Relaxed crystal structures

RuO2H (P21), no spin, relaxed in r2SCAN:
{"group": "P2_1", "cell": {"a": 4.587, "b": 5.109, "c": 5.565, "beta": 90.26}, "sites": [["Ru", "2a", 0.2387, 0, 0.1447], ["Ru", "2a", 0.2442, 0.0043, 0.6063], ["O", "2a", 0.0193, 0.64, 0.1273], ["O", "2a", 0.052, 0.6487, 0.6218], ["O", "2a", 0.4548, 0.3571, 0.6203], ["O", "2a", 0.4785, 0.363, 0.1254], ["H", "2a", 0.2688, 0.495, 0.6233], ["H", "2a", 0.2978, 0.4824, 0.1226]]}

LiRu2O4 (Fd-3m), relaxed in r2SCAN:
{"group": "Fd-3m", "origin": 2, "cell": {"a": 8.401}, "sites": [["Li", "8a", 0.125, 0.125, 0.125], ["Ru", "16d", 0.5, 0.5, 0.5], ["O", "32e", 0.2578, 0.2578, 0.2578]]}

CuRu2O4 (Fd-3m), relaxed in r2SCAN:
{"group": "Fd-3m", "origin": 2, "cell": {"a": 8.5}, "sites": [["Cu", "8a", 0.125, 0.125, 0.125], ["Ru", "16d", 0.5, 0.5, 0.5], ["O", "32e", 0.2592, 0.2592, 0.2592]]}

LiCuRu4O8 (F-43m), relaxed in r2SCAN:
{"group": "F-43m", "cell": {"a": 8.44}, "sites": [["Cu", "4a", 0, 0, 0], ["Li", "4c", 0.25, 0.25, 0.25], ["Ru", "16e", 0.6211, 0.6211, 0.6211], ["O", "16e", 0.3801, 0.3801, 0.3801], ["O", "16e", 0.8637, 0.8637, 0.8637]]}

CuRhRuO4 (Imma), relaxed in r2SCAN:
{"group": "Imma", "cell": {"a": 6.149, "b": 5.804, "c": 8.638}, "sites": [["Cu", "4e", 0, 0.25, 0.3771], ["Ru", "4a", 0, 0, 0], ["Rh", "4d", 0.25, 0.25, 0.75], ["O", "8h", 0, 0.982, 0.2334], ["O", "8i", 0.232, 0.25, 0.9886]]}

Ru2O3F (Amm2), relaxed in SCAN:
{"group": "Amm2", "cell": {"a": 3.119, "b": 6.315, "c": 6.631}, "sites": [["Ru", "2a", 0, 0, 0.992], ["Ru", "2b", 0.5, 0, 0.5299], ["F", "2a", 0, 0, 0.3137], ["O", "2a", 0, 0, 0.7078], ["O", "4e", 0.5, 0.3047, 0.5082]]}

LiRuO2 (Fd-3m), relaxed in SCAN:
{"group": "Fd-3m", "origin": 2, "cell": {"a": 8.364}, "sites": [["Li", "16c", 0, 0, 0], ["Ru", "16d", 0.5, 0.5, 0.5], ["O", "32e", 0.252, 0.252, 0.252]]}

NaRuO2 (C2/m), relaxed in SCAN:
{"group": "C2/m", "cell": {"a": 5.534, "b": 2.979, "c": 5.457, "beta": 108.39}, "sites": [["Na", "2a", 0, 0, 0], ["Ru", "2d", 0, 0.5, 0.5], ["O", "4i", 0.2377, 0, 0.7058]]}

NaRuO2 (Fd-3m), relaxed in SCAN:
{"group": "Fd-3m", "origin": 2, "cell": {"a": 8.772}, "sites": [["Na", "16c", 0, 0, 0], ["Ru", "16d", 0.5, 0.5, 0.5], ["O", "32e", 0.2631, 0.2631, 0.2631]]}

Li3Ru4O8 (R3m), relaxed in r2SCAN:
{"group": "R3m", "cell": {"a": 5.929, "c": 14.456}, "sites": [["Li", "9b", 0.4996, 0.5004, 0.5], ["Ru", "3a", 0, 0, 0.5114], ["Ru", "9b", 0.8321, 0.1679, 0.6671], ["O", "3a", 0, 0, 0.2522], ["O", "3a", 0, 0, 0.7475], ["O", "9b", 0.4986, 0.5014, 0.2545], ["O", "9b", 0.514, 0.486, 0.755]]}

Nd7Ru8O24 (Pm), relaxed in r2SCAN:
{"group": "Pm", "cell": {"a": 7.898, "b": 7.776, "c": 7.846, "beta": 93.51}, "sites": [["Nd", "1a", 0.535, 0, 0.979], ["Nd", "1a", 0.5138, 0, 0.4622], ["Nd", "1a", 0.0364, 0, 0.4842], ["Nd", "1b", 0.9759, 0.5, 0.0431], ["Nd", "1b", 0.455, 0.5, 0.0262], ["Nd", "1b", 0.4723, 0.5, 0.549], ["Nd", "1b", 0.9557, 0.5, 0.5266], ["Ru", "2c", 0.2418, 0.2442, 0.2492], ["Ru", "2c", 0.7522, 0.2459, 0.7602], ["Ru", "2c", 0.2385, 0.2435, 0.7595], ["Ru", "2c", 0.7477, 0.2476, 0.2492], ["O", "1a", 0.2787, 0, 0.8039], ["O", "1a", 0.6786, 0, 0.7186], ["O", "1a", 0.7775, 0, 0.3248], ["O", "1a", 0.1943, 0, 0.225], ["O", "1b", 0.7123, 0.5, 0.1891], ["O", "1b", 0.3042, 0.5, 0.2897], ["O", "1b", 0.2146, 0.5, 0.6966], ["O", "1b", 0.8142, 0.5, 0.787], ["O", "2c", 0.4921, 0.199, 0.202], ["O", "2c", 0.297, 0.2032, 0.5078], ["O", "2c", 0.991, 0.2167, 0.6859], ["O", "2c", 0.786, 0.2079, 0.0053], ["O", "2c", 0.4969, 0.2967, 0.8064], ["O", "2c", 0.6947, 0.2979, 0.5025], ["O", "2c", -0.0014, 0.2998, 0.3019], ["O", "2c", 0.2013, 0.3099, 1.0017]]}

RuO2H (P21), relaxed in r2SCAN:
{"group": "P2_1", "cell": {"a": 4.587, "b": 5.109, "c": 5.565, "beta": 90.27}, "sites": [["Ru", "2a", 0.2387, 0, 0.1447], ["Ru", "2a", 0.2442, 0.0043, 0.6064], ["O", "2a", 0.0193, 0.64, 0.1272], ["O", "2a", 0.052, 0.6487, 0.6218], ["O", "2a", 0.4548, 0.3571, 0.6203], ["O", "2a", 0.4785, 0.363, 0.1253], ["H", "2a", 0.2688, 0.495, 0.6233], ["H", "2a", 0.2977, 0.4824, 0.1225]]}

RuO2H (P21/c), relaxed in r2SCAN:
{"group": "P2_1/c", "cell": {"a": 5.656, "b": 5.087, "c": 5.379, "beta": 121.57}, "sites": [["Ru", "4e", 0.224, 0.0049, 0.0045], ["O", "4e", 0.1414, 0.1436, 0.3009], ["O", "4e", 0.6348, 0.1405, 0.2576], ["H", "4e", 0.7253, 0.0201, 0.4376]]}
